Relaxed structures from a DFT study of a free-standing (010) film of 6 cation layers cut from monoclinic (P21/c) Hf0.5Zr0.5O2; Hf and Zr in alternate planes, with 2 HF taken up on each face per 27 Å² cell

They can include metastable forms, forms that only their symmetry keeps from distorting, and reference structures, such as a clean host or a free molecule. Many lattices were held, and may come from another functional. Learned potentials proposed many of the starting structures, and made any amorphous part.

A film (4 F, 4 H, 6 Hf, 24 O and 6 Zr atoms), relaxed in r2SCAN+rVV10:
44
Lattice="5.1073 0 0 0.8419 5.2008 0 0 0 30.3" pbc="T T F"
H 3.848 0.39 7.035
F 0.607 0.644 6.979
H 1.272 4.048 7.215
F 3.256 2.609 7.457
O 3.154 0.08 7.636
O 0.874 3.37 7.782
Zr 1.71 1.509 8.395
Hf 4.287 3.697 8.946
O 5.074 1.775 9.495
O 2.268 0.074 9.948
O 2.736 2.691 10.026
O 5.46 4.355 10.453
Zr 3.895 1.088 11.049
Hf 2.099 4.113 11.507
O 0.527 0.834 12.108
O 3.243 2.509 12.54
O 3.662 5.09 12.629
O 0.936 3.449 13.049
Zr 1.67 1.512 13.669
Hf 4.304 3.687 14.103
O 5.018 1.763 14.702
O 2.314 0.09 15.149
O 2.736 2.712 15.239
O 5.463 4.355 15.645
Zr 3.88 1.089 16.275
Hf 2.097 4.114 16.705
O 0.531 0.837 17.307
O 3.237 2.513 17.762
O 3.66 5.092 17.838
O 0.925 3.445 18.234
Zr 1.657 1.519 18.87
Hf 4.311 3.697 19.317
O 5.023 1.791 19.928
O 2.303 0.09 20.347
O 2.731 2.718 20.461
O 5.521 4.412 20.806
Zr 3.829 1.073 21.454
Hf 2.101 4.086 21.968
O 0.503 0.792 22.544
F 3.215 2.475 22.88
O 3.742 4.969 22.916
H 0.829 1.416 23.208
F 0.853 3.359 23.318
H 4.368 4.345 23.321

A film (4 F, 4 H, 6 Hf, 24 O and 6 Zr atoms), relaxed in r2SCAN+rVV10:
44
Lattice="5.1073 0 0 0.8419 5.2008 0 0 0 30.4" pbc="T T F"
F 0.593 0.652 7.014
H 3.835 0.396 7.072
H 1.258 4.054 7.25
F 3.242 2.615 7.493
O 3.14 0.086 7.671
O 0.861 3.377 7.819
Zr 1.697 1.516 8.431
Hf 4.274 3.704 8.982
O 5.06 1.78 9.53
O 2.254 0.08 9.984
O 2.722 2.697 10.062
O 5.446 4.36 10.49
Zr 3.882 1.094 11.084
Hf 2.086 4.119 11.544
O 0.515 0.84 12.143
O 3.23 2.515 12.576
O 3.649 5.095 12.667
O 0.923 3.455 13.087
Zr 1.658 1.516 13.706
Hf 4.29 3.691 14.139
O 5.002 1.764 14.734
O 2.302 0.093 15.187
O 2.722 2.716 15.275
O 5.448 4.353 15.686
Zr 3.871 1.092 16.311
Hf 2.083 4.119 16.743
O 0.525 0.845 17.333
O 3.226 2.518 17.794
O 3.651 5.095 17.886
O 0.912 3.454 18.28
Zr 1.658 1.52 18.907
Hf 4.298 3.694 19.363
O 5.002 1.774 19.94
O 2.299 0.077 20.399
O 2.675 2.703 20.469
O 5.492 4.374 20.895
Zr 3.852 1.102 21.478
Hf 2.126 4.116 22.001
O 0.459 0.759 22.627
O 3.535 2.69 22.798
F 3.648 5.185 22.967
H 0.859 1.437 23.192
H 4.236 3.015 23.383
F 1.004 3.25 23.386

A film (4 F, 4 H, 6 Hf, 24 O and 6 Zr atoms), relaxed in r2SCAN+rVV10:
44
Lattice="5.1073 0 0 0.8419 5.2008 0 0 0 30.3" pbc="T T F"
F 0.463 0.783 6.98
H 3.934 1.798 7.031
H 1.195 4.044 7.148
O 3.316 2.419 7.455
F 3.707 5.089 7.514
O 0.895 3.432 7.833
Zr 1.667 1.491 8.385
Hf 4.241 3.678 8.931
O 5.075 1.815 9.534
O 2.29 0.098 9.915
O 2.714 2.711 10.036
O 5.447 4.377 10.435
Zr 3.88 1.099 11.053
Hf 2.073 4.123 11.502
O 0.516 0.839 12.109
O 3.227 2.517 12.546
O 3.647 5.095 12.622
O 0.918 3.453 13.037
Zr 1.659 1.518 13.667
Hf 4.288 3.694 14.099
O 5.008 1.773 14.702
O 2.303 0.096 15.145
O 2.723 2.718 15.237
O 5.453 4.363 15.639
Zr 3.87 1.094 16.272
Hf 2.085 4.12 16.703
O 0.52 0.841 17.306
O 3.226 2.517 17.76
O 3.649 5.096 17.835
O 0.913 3.449 18.231
Zr 1.647 1.523 18.869
Hf 4.299 3.701 19.316
O 5.013 1.795 19.926
O 2.292 0.094 20.345
O 2.72 2.722 20.46
O 5.51 4.415 20.805
Zr 3.819 1.076 21.453
Hf 2.09 4.089 21.968
O 0.492 0.795 22.544
F 3.205 2.478 22.879
O 3.731 4.972 22.914
H 0.819 1.418 23.208
F 0.842 3.362 23.318
H 4.358 4.347 23.32
